Relaxed structures from a DFT study of interstitial Al at the Si core of the basal 90° Shockley partial in SiC (P63mc)

They can include metastable forms and reference structures, such as a clean host or a free molecule. Learned potentials proposed many of the starting structures, and made any amorphous part.

The defect in the perfect supercell (AlC448Si448, net moment 1 μB), relaxed in r2SCAN:
897
Lattice="18.6574 -20.1532 -1.5388 18.6574 20.1532 1.5388 0 0 12.3107" pbc="T T T"
Si 17.751 -17.607 0.017
C 17.763 -15.719 0.003
Si 15.984 -15.104 0.001
Si 21.326 -15.094 0.001
C 15.989 -13.218 0
C 21.324 -13.211 0
Si 14.211 -12.591 0
Si 19.545 -12.583 0
Si 24.879 -12.587 0
C 14.214 -10.698 0
C 19.546 -10.692 0
C 24.877 -10.695 0
Si 10.661 -10.079 0
Si 15.991 -10.072 0
Si 21.323 -10.07 0
Si 26.654 -10.074 0
C 10.663 -8.191 0
C 15.992 -8.185 0
C 21.322 -8.183 0
C 26.653 -8.187 0
Si 7.113 -7.571 -0.001
Si 12.439 -7.558 0
Si 17.769 -7.554 0
Si 23.1 -7.554 0
Si 28.43 -7.558 0
C 7.121 -5.676 -0.002
C 12.441 -5.664 0
C 17.769 -5.661 0
C 23.099 -5.661 0
C 28.428 -5.663 0.001
Si 5.346 -5.069 0.001
Si 10.665 -5.042 0
Si 15.993 -5.038 0
Si 21.322 -5.037 0
Si 26.652 -5.039 0.001
Si 31.982 -5.042 0.001
C 5.361 -3.172 -0.008
C 10.666 -3.152 -0.001
C 15.993 -3.151 0
C 26.651 -3.151 0.001
C 31.978 -3.151 0.002
C 21.322 -3.15 0
Si 3.561 -2.652 0.006
Si 8.89 -2.524 -0.001
Si 14.217 -2.52 0
Si 19.546 -2.519 0
Si 24.875 -2.52 0
Si 30.202 -2.521 0.002
Si 1.757 -1.215 0.04
C 3.537 -0.591 0.002
C 8.886 -0.627 -0.001
C 14.216 -0.626 0
C 19.546 -0.626 0
C 24.875 -0.626 0
C 30.202 -0.626 0.002
C 35.492 -0.63 0
Si 10.664 -0.001 0
Si 15.993 -0.003 0
Si 21.323 -0.003 0
Si 26.651 -0.002 0.001
Si 31.976 0 0.002
Si 37.144 0.157 0.032
Si 18.644 -20.13 1.547
C 18.657 -18.246 1.542
C 15.101 -15.735 1.54
C 20.431 -15.714 1.541
Si 18.652 -15.097 1.542
C 13.325 -13.226 1.539
C 18.656 -13.214 1.539
C 23.99 -13.217 1.54
Si 16.877 -12.587 1.539
Si 22.213 -12.584 1.54
C 11.55 -10.702 1.539
C 16.88 -10.695 1.539
C 22.212 -10.693 1.539
Si 13.326 -10.076 1.539
Si 18.657 -10.07 1.539
Si 23.989 -10.071 1.539
C 8 -8.196 1.54
C 13.327 -8.188 1.539
C 18.657 -8.184 1.539
C 23.988 -8.185 1.539
C 29.317 -8.189 1.539
Si 9.775 -7.562 1.539
Si 15.104 -7.556 1.539
Si 20.434 -7.553 1.539
Si 25.765 -7.555 1.539
C 9.778 -5.666 1.539
C 15.105 -5.662 1.539
C 20.434 -5.66 1.539
C 25.764 -5.662 1.539
C 31.093 -5.665 1.54
Si 8.002 -5.046 1.539
Si 13.328 -5.04 1.539
Si 18.657 -5.037 1.539
Si 23.987 -5.038 1.539
Si 29.317 -5.04 1.54
C 8.004 -3.154 1.538
C 13.329 -3.151 1.538
C 18.658 -3.15 1.539
C 23.987 -3.15 1.539
C 29.314 -3.152 1.54
Si 6.227 -2.529 1.54
Si 11.553 -2.521 1.538
Si 16.881 -2.519 1.539
Si 22.21 -2.519 1.539
Si 27.539 -2.52 1.54
Si 32.866 -2.523 1.544
C 6.211 -0.624 1.533
C 11.552 -0.626 1.538
C 16.881 -0.626 1.539
C 22.211 -0.626 1.539
C 27.539 -0.626 1.54
C 32.861 -0.625 1.545
C 0.911 -0.508 1.508
Si 8.001 0 1.536
Si 13.329 -0.002 1.538
Si 18.658 -0.003 1.539
Si 23.987 -0.003 1.539
Si 29.315 -0.002 1.541
C 8 1.889 1.538
C 13.328 1.886 1.538
C 18.658 1.885 1.539
C 23.988 1.885 1.539
C 29.317 1.887 1.54
C 34.642 1.895 1.542
C 2.683 1.967 1.548
Si 9.778 2.518 1.538
Si 15.105 2.516 1.538
Si 20.434 2.515 1.539
Si 25.764 2.516 1.539
Si 31.093 2.519 1.541
Si 4.476 2.562 1.543
C 4.45 4.441 1.537
C 9.774 4.413 1.538
C 15.103 4.41 1.539
C 20.434 4.408 1.539
C 25.765 4.41 1.539
C 31.095 4.414 1.539
Si 8.001 5.043 1.538
Si 13.327 5.034 1.539
Si 18.657 5.031 1.539
Si 23.988 5.032 1.539
Si 29.317 5.036 1.539
C 7.997 6.93 1.538
C 13.326 6.922 1.539
C 18.657 6.918 1.539
C 23.989 6.919 1.539
C 29.319 6.924 1.539
Si 16.88 7.55 1.539
Si 22.211 7.548 1.539
Si 11.55 7.556 1.539
Si 27.541 7.553 1.539
C 16.879 9.443 1.539
C 22.213 9.441 1.539
C 27.543 9.447 1.539
C 11.549 9.45 1.539
Si 13.326 10.072 1.539
Si 18.657 10.064 1.54
Si 23.991 10.06 1.538
C 18.655 11.95 1.539
C 23.995 11.943 1.537
C 13.325 11.961 1.54
Si 15.103 12.588 1.54
Si 20.434 12.579 1.539
C 15.101 14.484 1.54
C 20.435 14.471 1.537
Si 18.634 15.074 1.529
C 18.562 16.921 1.472
Si 16.858 17.601 1.527
Si 20.424 -17.594 1.562
Si 34.63 0.002 1.554
Si 2.748 0.147 1.676
Si 17.766 -17.623 3.082
C 17.765 -15.73 3.078
Si 15.987 -15.109 3.078
Si 21.325 -15.1 3.08
C 15.991 -13.221 3.078
C 21.324 -13.216 3.078
Si 14.213 -12.593 3.078
Si 19.546 -12.585 3.078
Si 24.88 -12.588 3.078
C 14.215 -10.699 3.078
C 19.546 -10.693 3.078
C 24.877 -10.696 3.078
Si 10.662 -10.079 3.078
Si 15.991 -10.073 3.078
Si 21.323 -10.07 3.078
Si 26.654 -10.074 3.078
C 10.663 -8.191 3.078
C 15.992 -8.186 3.077
C 21.322 -8.183 3.078
C 26.653 -8.187 3.078
Si 7.111 -7.565 3.078
Si 12.439 -7.558 3.078
Si 17.769 -7.554 3.077
Si 23.099 -7.554 3.078
Si 28.43 -7.558 3.078
C 7.116 -5.67 3.079
C 12.441 -5.664 3.078
C 17.769 -5.661 3.077
C 23.099 -5.661 3.078
C 28.428 -5.664 3.078
Si 5.339 -5.049 3.076
Si 10.665 -5.041 3.078
Si 15.993 -5.038 3.077
Si 21.322 -5.037 3.077
Si 26.652 -5.039 3.078
Si 31.981 -5.043 3.08
C 5.361 -3.153 3.091
C 10.666 -3.152 3.078
C 15.993 -3.15 3.077
C 26.651 -3.151 3.078
C 31.976 -3.153 3.082
C 21.322 -3.15 3.078
Si 3.577 -2.555 3.085
Si 8.891 -2.523 3.078
Si 14.217 -2.52 3.077
Si 19.546 -2.519 3.078
Si 24.875 -2.519 3.078
Si 30.201 -2.521 3.08
C 3.577 -0.63 3.108
C 8.885 -0.626 3.075
C 14.217 -0.626 3.077
C 19.546 -0.626 3.078
C 24.875 -0.626 3.078
C 30.202 -0.626 3.081
C 35.543 -0.632 3.075
Si 5.354 0.006 3.09
Si 10.664 -0.002 3.076
Si 15.993 -0.002 3.077
Si 21.322 -0.003 3.078
Si 26.651 -0.002 3.079
Si 31.976 -0.001 3.083
C 5.338 1.896 3.078
C 10.664 1.887 3.077
C 15.993 1.885 3.077
C 21.323 1.885 3.078
C 26.652 1.886 3.078
C 31.98 1.888 3.081
Si 7.117 2.526 3.078
Si 12.441 2.517 3.077
Si 17.769 2.515 3.078
Si 23.099 2.515 3.078
Si 28.428 2.517 3.079
Si 33.752 2.524 3.081
C 7.11 4.419 3.077
C 12.439 4.411 3.077
C 17.768 4.409 3.078
C 23.1 4.409 3.078
C 28.43 4.412 3.078
Si 10.663 5.037 3.077
Si 15.992 5.032 3.077
Si 21.323 5.031 3.078
Si 26.653 5.033 3.078
Si 31.98 5.039 3.078
Si 5.337 5.052 3.08
C 10.661 6.925 3.077
C 15.991 6.92 3.078
C 21.323 6.918 3.078
C 26.654 6.921 3.078
Si 19.546 7.548 3.078
Si 24.877 7.55 3.078
Si 8.886 7.56 3.078
Si 14.215 7.553 3.078
Si 30.206 7.557 3.078
C 14.213 9.446 3.078
C 19.546 9.441 3.079
C 24.879 9.442 3.079
C 8.884 9.454 3.078
Si 10.662 10.076 3.078
Si 15.991 10.068 3.079
Si 21.323 10.064 3.078
Si 26.655 10.069 3.078
C 21.326 11.95 3.079
C 15.989 11.954 3.079
Si 12.438 12.593 3.079
Si 17.767 12.58 3.082
Si 23.111 12.57 3.078
C 17.764 14.47 3.088
C 23.123 14.451 3.077
Si 15.991 15.107 3.081
Si 21.346 15.068 3.092
C 21.434 16.911 3.127
C 15.981 17 3.085
Al 19.522 17.445 3.13
C 18.658 -18.262 4.616
Si 20.432 -17.623 4.614
C 15.101 -15.737 4.616
C 20.433 -15.73 4.614
Si 18.655 -15.105 4.615
C 13.326 -13.226 4.616
C 18.658 -13.219 4.616
C 23.989 -13.221 4.615
Si 16.879 -12.589 4.616
Si 22.214 -12.585 4.616
C 11.551 -10.702 4.617
C 16.881 -10.696 4.616
C 22.212 -10.693 4.616
Si 13.326 -10.076 4.616
Si 18.657 -10.07 4.616
Si 23.989 -10.071 4.616
C 7.999 -8.194 4.617
C 13.328 -8.188 4.616
C 18.657 -8.184 4.616
C 23.988 -8.185 4.616
C 29.317 -8.19 4.617
Si 9.775 -7.561 4.617
Si 15.104 -7.556 4.616
Si 20.434 -7.553 4.616
Si 25.765 -7.555 4.617
C 9.778 -5.666 4.617
C 15.105 -5.662 4.616
C 20.434 -5.66 4.616
C 25.763 -5.662 4.617
C 31.091 -5.666 4.618
Si 8.002 -5.044 4.617
Si 13.329 -5.04 4.616
Si 18.658 -5.037 4.616
Si 23.987 -5.038 4.616
Si 29.316 -5.04 4.617
C 8.01 -3.154 4.621
C 13.33 -3.151 4.616
C 23.986 -3.15 4.617
C 29.313 -3.152 4.618
C 18.658 -3.15 4.616
Si 6.238 -2.524 4.621
Si 11.555 -2.521 4.616
Si 16.881 -2.519 4.616
Si 22.21 -2.519 4.616
Si 27.538 -2.52 4.617
Si 32.86 -2.524 4.625
C 0.891 -0.627 4.608
C 6.233 -0.625 4.621
C 11.553 -0.626 4.615
C 16.881 -0.626 4.616
C 22.21 -0.626 4.617
C 27.539 -0.626 4.618
C 32.872 -0.626 4.618
Si 2.668 0.003 4.634
Si 8.008 0 4.618
Si 13.329 -0.002 4.615
Si 18.658 -0.003 4.616
Si 23.987 -0.003 4.617
Si 29.316 -0.002 4.619
Si 34.65 -0.003 4.62
C 2.667 1.894 4.617
C 8.002 1.889 4.616
C 13.329 1.886 4.616
C 18.658 1.885 4.616
C 23.987 1.885 4.617
C 29.316 1.887 4.618
C 34.648 1.89 4.618
Si 4.447 2.523 4.618
Si 9.779 2.519 4.616
Si 15.105 2.516 4.616
Si 20.434 2.515 4.617
Si 25.764 2.516 4.617
Si 31.091 2.517 4.619
C 4.442 4.42 4.614
C 9.775 4.414 4.616
C 15.104 4.41 4.616
C 20.434 4.408 4.617
C 25.765 4.41 4.617
C 31.093 4.413 4.617
Si 8 5.041 4.616
Si 13.328 5.035 4.616
Si 18.657 5.032 4.617
Si 23.988 5.032 4.617
Si 29.317 5.036 4.617
C 7.997 6.929 4.616
C 13.326 6.922 4.616
C 18.657 6.919 4.617
C 23.989 6.919 4.617
C 29.319 6.924 4.617
Si 16.88 7.55 4.617
Si 22.211 7.549 4.617
Si 11.55 7.556 4.616
Si 27.542 7.553 4.617
C 11.549 9.45 4.617
C 16.878 9.442 4.617
C 22.213 9.442 4.617
C 27.543 9.447 4.617
Si 13.326 10.072 4.617
Si 18.656 10.063 4.618
Si 23.99 10.064 4.619
C 18.654 11.947 4.621
C 23.994 11.95 4.62
C 13.324 11.96 4.617
Si 15.102 12.589 4.618
Si 20.431 12.578 4.62
C 15.099 14.484 4.62
C 20.427 14.467 4.624
Si 18.64 15.087 4.645
Si 16.87 17.613 4.638
C 18.591 16.947 4.728
Si 17.762 -17.628 6.147
Si 21.325 -15.1 6.149
C 17.766 -15.732 6.151
Si 15.987 -15.11 6.153
C 15.991 -13.222 6.155
C 21.324 -13.215 6.153
Si 14.213 -12.593 6.155
Si 19.546 -12.584 6.153
Si 24.879 -12.59 6.153
C 14.215 -10.699 6.155
C 19.546 -10.693 6.154
C 24.877 -10.697 6.154
Si 10.662 -10.079 6.155
Si 15.991 -10.073 6.155
Si 21.323 -10.07 6.154
Si 26.654 -10.075 6.155
C 10.664 -8.191 6.155
C 15.992 -8.186 6.155
C 21.323 -8.183 6.155
C 26.652 -8.187 6.155
Si 7.109 -7.563 6.155
Si 12.44 -7.558 6.155
Si 17.769 -7.554 6.155
Si 23.1 -7.553 6.155
Si 28.429 -7.558 6.156
C 7.11 -5.667 6.155
C 12.442 -5.664 6.155
C 17.769 -5.661 6.155
C 23.099 -5.66 6.155
C 28.427 -5.664 6.156
Si 5.333 -5.045 6.154
Si 10.666 -5.041 6.155
Si 15.993 -5.038 6.155
Si 21.322 -5.037 6.155
Si 26.651 -5.039 6.156
Si 31.977 -5.043 6.158
C 5.337 -3.152 6.155
C 10.67 -3.152 6.156
C 15.994 -3.15 6.155
C 26.649 -3.151 6.156
C 31.971 -3.153 6.161
C 21.322 -3.15 6.155
Si 3.555 -2.528 6.151
Si 8.897 -2.522 6.156
Si 14.218 -2.52 6.155
Si 19.546 -2.519 6.155
Si 24.874 -2.52 6.155
Si 30.199 -2.521 6.158
C 3.56 -0.627 6.155
C 8.894 -0.626 6.154
C 14.216 -0.626 6.155
C 19.546 -0.626 6.155
C 24.874 -0.626 6.156
C 30.205 -0.626 6.157
C 35.539 -0.629 6.158
Si 5.338 0.002 6.154
Si 10.668 -0.001 6.155
Si 15.993 -0.002 6.155
Si 21.322 -0.003 6.155
Si 26.65 -0.002 6.156
Si 31.983 -0.001 6.157
Si 37.309 0.001 6.157
C 5.335 1.891 6.154
C 10.666 1.887 6.154
C 15.993 1.885 6.155
C 21.323 1.885 6.155
C 26.651 1.886 6.156
C 31.981 1.888 6.157
Si 7.113 2.522 6.155
Si 12.442 2.518 6.155
Si 17.769 2.515 6.155
Si 23.099 2.515 6.156
Si 28.427 2.517 6.156
Si 33.755 2.521 6.156
C 7.109 4.416 6.154
C 12.439 4.412 6.155
C 17.769 4.409 6.155
C 23.1 4.409 6.155
C 28.429 4.412 6.155
Si 5.333 5.044 6.153
Si 10.664 5.037 6.155
Si 15.992 5.032 6.155
Si 21.323 5.031 6.155
Si 26.652 5.034 6.155
Si 31.98 5.038 6.155
C 10.662 6.925 6.155
C 15.991 6.92 6.155
C 21.323 6.918 6.155
C 26.654 6.922 6.156
Si 19.546 7.548 6.156
Si 8.886 7.56 6.155
Si 14.214 7.552 6.155
Si 24.877 7.55 6.156
Si 30.206 7.557 6.155
C 14.212 9.445 6.156
C 19.547 9.441 6.156
C 24.879 9.444 6.157
C 8.884 9.453 6.155
Si 10.661 10.075 6.155
Si 15.989 10.066 6.156
Si 21.324 10.065 6.156
Si 26.655 10.071 6.156
C 15.986 11.951 6.158
C 21.325 11.952 6.157
Si 12.436 12.593 6.156
Si 17.763 12.575 6.163
Si 23.101 12.586 6.154
C 17.755 14.459 6.175
C 23.101 14.484 6.154
Si 15.984 15.104 6.163
Si 21.32 15.104 6.153
C 15.967 16.996 6.171
C 21.322 16.998 6.16
Si 19.532 17.614 6.169
Si 18.642 -20.123 7.674
C 18.655 -18.246 7.691
Si 20.423 -17.598 7.677
C 15.1 -15.734 7.692
C 20.431 -15.717 7.687
Si 18.652 -15.095 7.686
C 13.325 -13.225 7.694
C 18.656 -13.213 7.691
C 23.99 -13.218 7.692
Si 16.877 -12.587 7.693
Si 22.213 -12.585 7.692
C 11.55 -10.702 7.694
C 16.88 -10.695 7.694
C 22.212 -10.693 7.693
Si 13.326 -10.076 7.694
Si 18.657 -10.07 7.693
Si 23.989 -10.071 7.693
C 7.999 -8.193 7.693
C 13.328 -8.188 7.694
C 18.657 -8.184 7.694
C 23.988 -8.185 7.694
C 29.316 -8.19 7.695
Si 9.775 -7.561 7.693
Si 15.104 -7.556 7.694
Si 20.434 -7.553 7.694
Si 25.765 -7.555 7.694
C 9.777 -5.666 7.693
C 15.105 -5.662 7.694
C 20.434 -5.66 7.694
C 25.763 -5.662 7.695
C 31.089 -5.667 7.695
Si 8.001 -5.044 7.692
Si 13.329 -5.04 7.694
Si 18.658 -5.037 7.694
Si 23.987 -5.038 7.694
Si 29.314 -5.041 7.695
C 8.006 -3.153 7.691
C 13.331 -3.151 7.694
C 18.658 -3.15 7.694
C 23.986 -3.15 7.694
C 29.309 -3.152 7.695
Si 6.232 -2.523 7.69
Si 11.556 -2.521 7.694
Si 16.881 -2.519 7.694
Si 22.21 -2.519 7.694
Si 27.536 -2.52 7.695
Si 32.865 -2.523 7.696
C 0.895 -0.626 7.706
C 6.233 -0.625 7.689
C 11.553 -0.626 7.694
C 16.881 -0.626 7.694
C 22.21 -0.626 7.694
C 27.539 -0.626 7.694
C 32.874 -0.625 7.698
Si 2.668 0.003 7.675
Si 8.008 0 7.691
Si 13.33 -0.002 7.694
Si 18.658 -0.003 7.694
Si 23.987 -0.003 7.695
Si 29.315 -0.001 7.694
Si 34.651 0 7.695
C 2.667 1.895 7.693
C 8.002 1.889 7.692
C 13.329 1.886 7.694
C 18.658 1.885 7.694
C 23.987 1.885 7.694
C 29.316 1.887 7.695
C 34.647 1.89 7.695
Si 4.449 2.527 7.689
Si 9.779 2.518 7.692
Si 15.105 2.516 7.694
Si 20.434 2.515 7.694
Si 25.764 2.516 7.695
Si 31.092 2.519 7.694
C 4.442 4.421 7.692
C 9.774 4.413 7.693
C 15.104 4.41 7.694
C 20.434 4.408 7.694
C 25.765 4.41 7.694
C 31.093 4.414 7.694
Si 8 5.041 7.692
Si 13.328 5.035 7.694
Si 18.657 5.031 7.694
Si 23.988 5.032 7.694
Si 29.316 5.036 7.694
C 7.997 6.929 7.693
C 13.326 6.922 7.694
C 18.657 6.918 7.694
C 23.989 6.919 7.694
C 29.319 6.925 7.694
Si 16.88 7.549 7.694
Si 22.212 7.549 7.694
Si 11.55 7.556 7.694
Si 27.541 7.554 7.694
C 11.548 9.45 7.694
C 16.88 9.443 7.695
C 22.213 9.442 7.694
C 27.544 9.448 7.694
Si 13.325 10.071 7.695
Si 18.658 10.062 7.696
Si 23.989 10.068 7.694
C 18.658 11.947 7.697
C 13.323 11.959 7.695
C 23.99 11.958 7.694
Si 15.099 12.587 7.696
Si 20.433 12.583 7.693
C 15.094 14.482 7.699
C 20.432 14.479 7.693
Si 18.651 15.102 7.698
C 18.655 16.997 7.715
Si 16.875 17.623 7.699
Si 17.754 -17.592 9.211
C 17.762 -15.712 9.224
Si 15.982 -15.101 9.23
Si 21.325 -15.096 9.227
C 15.988 -13.216 9.232
C 21.324 -13.214 9.231
Si 14.211 -12.59 9.233
Si 19.545 -12.584 9.231
Si 24.879 -12.587 9.231
C 14.214 -10.697 9.233
C 19.546 -10.693 9.232
C 24.877 -10.695 9.232
Si 10.662 -10.079 9.232
Si 15.991 -10.072 9.233
Si 21.323 -10.07 9.232
Si 26.654 -10.074 9.233
C 10.664 -8.191 9.232
C 15.992 -8.185 9.233
C 21.322 -8.184 9.233
C 26.652 -8.187 9.233
Si 7.11 -7.565 9.232
Si 12.439 -7.558 9.232
Si 17.769 -7.554 9.233
Si 23.1 -7.554 9.233
Si 28.429 -7.558 9.234
C 7.114 -5.669 9.231
C 12.441 -5.664 9.232
C 17.769 -5.661 9.233
C 23.099 -5.661 9.233
C 28.427 -5.664 9.234
Si 5.336 -5.05 9.232
Si 10.665 -5.041 9.232
Si 15.993 -5.038 9.233
Si 21.322 -5.037 9.233
Si 26.651 -5.039 9.234
Si 31.978 -5.043 9.233
C 5.348 -3.155 9.226
C 10.667 -3.152 9.232
C 15.994 -3.15 9.233
C 26.65 -3.151 9.234
C 31.97 -3.153 9.23
C 21.322 -3.15 9.233
Si 3.569 -2.553 9.212
Si 8.892 -2.523 9.231
Si 14.218 -2.52 9.233
Si 19.546 -2.519 9.233
Si 24.874 -2.52 9.234
Si 30.198 -2.521 9.232
C 3.58 -0.637 9.195
C 8.887 -0.626 9.233
C 14.217 -0.626 9.233
C 19.546 -0.626 9.233
C 24.875 -0.626 9.233
C 30.201 -0.626 9.232
C 35.545 -0.627 9.245
Si 5.354 0.006 9.223
Si 10.665 -0.001 9.233
Si 15.993 -0.003 9.233
Si 21.322 -0.003 9.233
Si 26.651 -0.002 9.233
Si 31.975 0 9.231
C 5.338 1.894 9.228
C 10.665 1.887 9.232
C 15.993 1.885 9.233
C 21.323 1.884 9.233
C 26.652 1.886 9.233
C 31.979 1.889 9.233
Si 7.116 2.525 9.228
Si 12.441 2.517 9.232
Si 17.769 2.515 9.233
Si 23.099 2.515 9.233
Si 28.428 2.517 9.233
Si 33.751 2.525 9.229
C 7.11 4.419 9.231
C 12.439 4.411 9.232
C 17.769 4.408 9.233
C 23.1 4.408 9.233
C 28.43 4.412 9.233
Si 5.336 5.049 9.228
Si 10.664 5.037 9.232
Si 15.992 5.032 9.233
Si 21.323 5.031 9.233
Si 26.652 5.034 9.233
Si 31.979 5.04 9.232
C 10.661 6.925 9.232
C 15.991 6.919 9.233
C 21.323 6.918 9.233
C 26.654 6.922 9.233
Si 19.546 7.547 9.233
Si 8.886 7.56 9.232
Si 14.215 7.552 9.233
Si 24.877 7.551 9.232
Si 30.206 7.557 9.233
C 14.213 9.446 9.233
C 19.548 9.438 9.233
C 24.879 9.445 9.232
C 8.884 9.453 9.232
Si 10.661 10.075 9.233
Si 15.991 10.066 9.233
Si 21.324 10.063 9.232
Si 26.655 10.071 9.232
C 15.988 11.954 9.234
C 21.325 11.951 9.23
Si 12.435 12.592 9.234
Si 17.766 12.578 9.232
Si 23.101 12.585 9.232
C 17.761 14.473 9.231
C 23.101 14.483 9.232
Si 15.986 15.105 9.234
Si 21.32 15.1 9.23
C 15.984 16.997 9.236
C 21.324 16.995 9.223
Si 19.545 17.62 9.237
Si 2.773 0.124 10.648
C 18.64 -18.182 10.761
Si 20.43 -17.591 10.764
C 15.102 -15.733 10.771
C 20.434 -15.714 10.769
Si 18.65 -15.097 10.77
C 13.325 -13.225 10.772
C 18.656 -13.214 10.771
C 23.99 -13.214 10.77
Si 16.877 -12.586 10.772
Si 22.213 -12.583 10.771
C 11.55 -10.702 10.772
C 16.88 -10.694 10.772
C 22.212 -10.692 10.771
Si 13.325 -10.075 10.772
Si 18.656 -10.07 10.772
Si 23.989 -10.071 10.771
C 8 -8.196 10.77
C 13.327 -8.188 10.772
C 18.657 -8.184 10.771
C 23.988 -8.185 10.772
C 29.317 -8.19 10.772
Si 9.776 -7.562 10.771
Si 15.104 -7.556 10.772
Si 20.434 -7.553 10.772
Si 25.765 -7.555 10.772
C 9.778 -5.667 10.77
C 15.105 -5.662 10.771
C 20.434 -5.66 10.772
C 25.763 -5.662 10.772
C 31.092 -5.665 10.773
Si 8.003 -5.046 10.77
Si 13.328 -5.04 10.771
Si 18.657 -5.037 10.772
Si 23.987 -5.038 10.772
Si 29.316 -5.04 10.773
C 8.006 -3.155 10.768
C 13.329 -3.151 10.771
C 18.658 -3.15 10.772
C 23.986 -3.15 10.772
C 29.314 -3.151 10.773
Si 6.231 -2.53 10.768
Si 11.553 -2.521 10.771
Si 16.881 -2.52 10.772
Si 22.21 -2.519 10.772
Si 27.538 -2.52 10.773
Si 32.856 -2.524 10.766
C 0.905 -0.591 10.797
C 6.216 -0.627 10.774
C 11.552 -0.626 10.772
C 16.881 -0.626 10.772
C 22.211 -0.626 10.772
C 27.539 -0.626 10.773
C 32.86 -0.624 10.77
Si 8.003 0 10.773
Si 13.329 -0.002 10.771
Si 18.658 -0.003 10.772
Si 23.987 -0.003 10.772
Si 29.316 -0.002 10.772
Si 34.626 0.004 10.762
C 2.671 1.947 10.76
C 7.999 1.889 10.77
C 13.328 1.886 10.771
C 18.658 1.885 10.772
C 23.988 1.885 10.772
C 29.316 1.887 10.773
C 34.645 1.896 10.77
Si 4.468 2.543 10.765
Si 9.778 2.519 10.77
Si 15.105 2.516 10.771
Si 20.434 2.515 10.772
Si 25.764 2.516 10.772
Si 31.092 2.518 10.772
C 4.447 4.431 10.769
C 9.774 4.414 10.77
C 15.103 4.409 10.772
C 20.434 4.408 10.772
C 25.765 4.41 10.772
C 31.094 4.413 10.772
Si 8.001 5.043 10.769
Si 13.327 5.034 10.771
Si 18.657 5.031 10.772
Si 23.988 5.032 10.772
Si 29.317 5.036 10.772
C 7.997 6.931 10.77
C 13.326 6.922 10.772
C 18.657 6.918 10.772
C 23.989 6.919 10.771
C 29.319 6.924 10.772
Si 16.88 7.549 10.772
Si 22.212 7.548 10.771
Si 11.55 7.556 10.771
Si 27.542 7.553 10.771
C 11.548 9.45 10.772
C 16.878 9.441 10.772
C 22.213 9.442 10.771
C 27.544 9.447 10.771
Si 13.325 10.071 10.772
Si 18.657 10.059 10.771
Si 23.99 10.065 10.77
C 18.656 11.942 10.769
C 13.323 11.959 10.772
C 23.992 11.953 10.769
Si 15.1 12.587 10.772
Si 20.431 12.572 10.768
C 15.095 14.482 10.771
C 20.427 14.462 10.762
Si 18.648 15.083 10.766
C 18.648 16.98 10.753
Si 16.873 17.62 10.774
Si 5.356 0.033 12.304
C 5.338 1.91 12.311
C 10.664 1.887 12.309
C 15.993 1.885 12.31
C 21.323 1.885 12.311
C 26.652 1.886 12.311
C 31.981 1.889 12.312
Si 7.12 2.531 12.31
Si 12.44 2.517 12.31
Si 17.769 2.515 12.311
Si 23.099 2.515 12.311
Si 28.428 2.517 12.312
Si 33.752 2.526 12.312
C 7.112 4.423 12.308
C 12.438 4.411 12.31
C 17.768 4.409 12.311
C 23.1 4.409 12.311
C 28.43 4.411 12.311
Si 10.663 5.037 12.31
Si 15.992 5.032 12.311
Si 21.323 5.031 12.311
Si 26.653 5.033 12.311
Si 31.98 5.04 12.311
Si 5.339 5.056 12.307
C 10.661 6.925 12.31
C 15.991 6.919 12.311
C 21.323 6.918 12.31
C 26.654 6.921 12.311
Si 19.546 7.548 12.311
Si 24.877 7.549 12.31
Si 8.886 7.56 12.31
Si 14.214 7.552 12.311
Si 30.205 7.557 12.311
C 14.212 9.445 12.311
C 19.546 9.44 12.311
C 24.879 9.442 12.309
C 8.884 9.454 12.31
Si 10.661 10.075 12.311
Si 15.989 10.065 12.311
Si 21.324 10.063 12.31
Si 26.655 10.069 12.31
C 21.325 11.949 12.309
C 15.986 11.95 12.311
Si 12.437 12.593 12.312
Si 17.764 12.571 12.305
Si 23.107 12.573 12.31
C 17.757 14.452 12.296
C 23.115 14.464 12.31
Si 15.987 15.103 12.307
Si 21.333 15.06 12.294
C 21.358 16.932 12.253
C 15.963 16.998 12.299
Si 19.54 17.506 12.309
